Relaxed structures from a DFT study of interstitial H at the Σ5 (310)[001] symmetric tilt grain boundary in CsCl-type RuAl

They can include metastable forms and reference structures, such as a clean host or a free molecule. Learned potentials proposed many of the starting structures, and made any amorphous part.

A slab (Al78HRu78, net moment 1.6 μB), relaxed in r2SCAN with the first 24 atoms held:
157
Lattice="8.9491 0 0 0 9.4332 0 0 0 37.64" pbc="T T F"
Al 0.002 8.624 17.707
Al 2.985 8.624 17.707
Al 5.968 8.624 17.707
Ru 1.493 3.805 18.046
Ru 4.476 3.805 18.046
Ru 7.459 3.805 18.046
Al 0.002 1.776 18.647
Al 2.985 1.776 18.647
Al 5.968 1.776 18.647
Ru 0.002 6.536 18.913
Ru 2.985 6.536 18.913
Ru 5.968 6.536 18.913
Ru 1.493 8.679 19.827
Ru 4.476 8.679 19.827
Ru 7.459 8.679 19.827
Al 0.002 4.094 20.071
Al 2.985 4.094 20.071
Al 5.968 4.094 20.071
Ru 1.493 5.921 20.908
Ru 4.476 5.921 20.908
Ru 7.459 5.921 20.908
Al 0.002 0.979 21.171
Al 2.985 0.979 21.171
Al 5.968 0.979 21.171
H 1.498 1.781 5.781
Ru 3.025 2.738 6.487
Ru 5.954 2.736 6.496
Ru 8.93 2.755 6.474
Ru 1.489 0.924 7.48
Ru 4.491 0.95 7.482
Ru 7.452 0.953 7.491
Al 2.989 5.38 7.602
Al 5.975 5.407 7.614
Al 8.942 5.376 7.602
Ru 1.493 3.556 8.393
Ru 4.499 3.568 8.394
Ru 7.441 3.563 8.399
Al 0.002 8.409 8.426
Al 2.981 8.407 8.432
Al 5.974 8.404 8.431
Ru 1.493 6.482 9.229
Ru 4.475 6.492 9.235
Ru 7.466 6.492 9.24
Al 0.003 1.703 9.429
Al 2.983 1.703 9.426
Al 5.971 1.701 9.436
Al 0.003 4.638 10.333
Al 2.984 4.639 10.332
Al 5.97 4.645 10.344
Ru 1.494 9.282 10.308
Ru 4.479 9.28 10.316
Ru 7.459 9.279 10.32
Ru 1.494 2.733 11.219
Ru 4.474 2.731 11.218
Ru 7.462 2.731 11.223
Al 0.008 7.406 11.215
Al 2.98 7.406 11.213
Al 5.968 7.403 11.216
Al 0.005 0.842 12.194
Al 2.983 0.842 12.192
Al 5.968 0.845 12.196
Ru 1.494 5.555 12.2
Ru 4.474 5.558 12.2
Ru 7.462 5.558 12.201
Al 0.002 3.637 13.098
Al 2.985 3.637 13.097
Al 5.967 3.638 13.097
Ru 1.494 8.38 13.119
Ru 4.476 8.38 13.116
Ru 7.46 8.38 13.117
Ru 1.494 1.784 14.084
Ru 4.476 1.784 14.085
Ru 7.459 1.784 14.086
Al 0.003 6.536 14.093
Al 2.984 6.536 14.093
Al 5.967 6.535 14.092
Ru 1.493 4.601 14.954
Ru 4.476 4.601 14.954
Ru 7.459 4.601 14.954
Al 0.002 9.307 14.993
Al 2.986 9.307 14.993
Al 5.968 9.306 14.993
Al 0.002 2.809 15.983
Al 2.985 2.809 15.983
Al 5.968 2.809 15.983
Ru 1.493 7.439 16.05
Ru 4.476 7.44 16.048
Ru 7.459 7.44 16.048
Al 0.001 5.479 16.72
Al 2.985 5.479 16.721
Al 5.968 5.479 16.72
Ru 1.493 0.943 16.872
Ru 4.476 0.942 16.873
Ru 7.46 0.942 16.873
Ru 1.493 2.96 21.758
Ru 4.476 2.959 21.758
Ru 7.459 2.959 21.758
Al 0.002 7.744 21.859
Al 2.985 7.744 21.859
Al 5.968 7.744 21.859
Al 0.002 4.818 22.831
Al 2.985 4.818 22.831
Al 5.968 4.818 22.831
Ru 1.493 0.104 22.896
Ru 4.476 0.104 22.896
Ru 7.459 0.104 22.896
Ru 1.493 6.716 23.721
Ru 4.476 6.716 23.721
Ru 7.459 6.716 23.721
Al 0.002 2.025 23.753
Al 2.985 2.025 23.753
Al 5.968 2.025 23.753
Ru 1.494 3.871 24.693
Ru 4.477 3.871 24.693
Ru 7.46 3.871 24.693
Al 0.002 8.561 24.753
Al 2.985 8.561 24.753
Al 5.968 8.561 24.753
Al 0.003 5.782 25.607
Al 2.986 5.782 25.607
Al 5.969 5.782 25.607
Ru 1.494 1.042 25.653
Ru 4.477 1.042 25.653
Ru 7.46 1.042 25.653
Al 0.003 2.914 26.589
Al 2.986 2.914 26.589
Al 5.969 2.914 26.589
Ru 1.494 7.639 26.612
Ru 4.477 7.639 26.612
Ru 7.46 7.639 26.612
Al 0.004 0.091 27.541
Al 2.987 0.091 27.541
Al 5.97 0.091 27.541
Ru 1.495 4.809 27.464
Ru 4.478 4.809 27.464
Ru 7.461 4.809 27.464
Ru 1.496 2.013 28.548
Ru 4.479 2.013 28.548
Ru 7.462 2.013 28.548
Al 0.003 6.653 28.464
Al 2.986 6.653 28.464
Al 5.969 6.653 28.464
Al 0.004 3.894 29.334
Al 2.987 3.894 29.334
Al 5.97 3.894 29.334
Ru 1.496 8.554 29.496
Ru 4.479 8.554 29.496
Ru 7.462 8.554 29.496
Al 0.003 0.944 30.169
Al 2.986 0.944 30.169
Al 5.97 0.944 30.169
Ru 1.496 5.667 30.341
Ru 4.479 5.667 30.341
Ru 7.462 5.667 30.341
Al 0.003 7.44 31.14
Al 2.986 7.44 31.14
Al 5.969 7.44 31.14
